BaPd2O3 (Cmmm)

This crystal was derived from BaCu2O3 (Cmmm; itself a constructed crystal) by replacing Cu by Pd.

Method
Structure relaxed by PBEsol in the program VASP. Also run on that structure: r2SCAN (Quantum ESPRESSO) and rMS-RPBEl (VASP). Relaxed separately: the machine-learned potential PET-OMat-S.

Computing times, on virtual CPUs of a shared Intel Xeon server
Method | k-points | One run
PBEsol (VASP) | 10×10×10 | not given
r2SCAN (Quantum ESPRESSO) | 10×10×10 | 25 min on 16 CPUs
rMS-RPBEl (VASP) | 10×10×10 | not given
HSE06 (VASP) | 6×6×6 | not given
PET-OMat-S | n/a | under 1 s on 1 CPU
PBEsol+DMFT (w2dynamics) | 10×10×10 | not given
One run is the wall time to compute the 6-atom cell from scratch, at fixed geometry with those k-points, plus any analysis of its bands, orbitals and charges, which differs between methods. DMFT's k-points and times are for primitive cells, which can have fewer atoms, and one run covers its bands and all the iterations of its loop.

A machine-learned potential finds that this structure, once disturbed, distorts and gains at least 49 meV per atom. rMS-RPBEl is a regularised meta-GGA “made simple”, meant for molecules on metals. The density of states is a broadened average over interpolated bands, and can be 20% or more from the value at the Fermi level itself.

Structure
The crystal is orthorhombic (Cmmm). Its primitive cell in extended XYZ format, in Å:
6
Lattice="-5.2459 -3.9247 0 6.5503 0.1273 0 0 0 3.7807" pbc="T T T"
O 0.652 -1.899 1.89
O -3.148 -3.204 1.89
O 4.453 -0.593 1.89
Pd -1.239 -2.548 1.89
Pd 2.543 -1.249 1.89
Ba 0 0 0

Properties
Property | Method and value
Formation energy (eV/atom) | PBEsol gives −1.188
Volume per atom (Å³) | PBEsol gives 15.78, PET-OMat-S gives 16.80
Density of states at E_F (states/eV per atom) | PBEsol gives 0.55, r2SCAN gives 0.49, rMS-RPBEl gives 0.44

It has no band gap in PBEsol, and the states at the Fermi level are mainly Pd d and O p. Dynamical mean-field theory (PBEsol+DMFT in w2dynamics; U = 5.2 eV and J = 0.7 eV on Pd d; a static U of 8 eV on O p) describes the paramagnet at 600 K. Such results depend on U and J, and a gap is typically 0.6 eV off. The paramagnet is an insulator, whose states are 70% Pd d just below the gap and 79% just above. It has a gap of about 0.6 eV and no large unscreened d moment.

Stability
At 0 K, PET-OMat-S finds it unstable, with imaginary vibration at the zone centre (down to 174i cm⁻¹).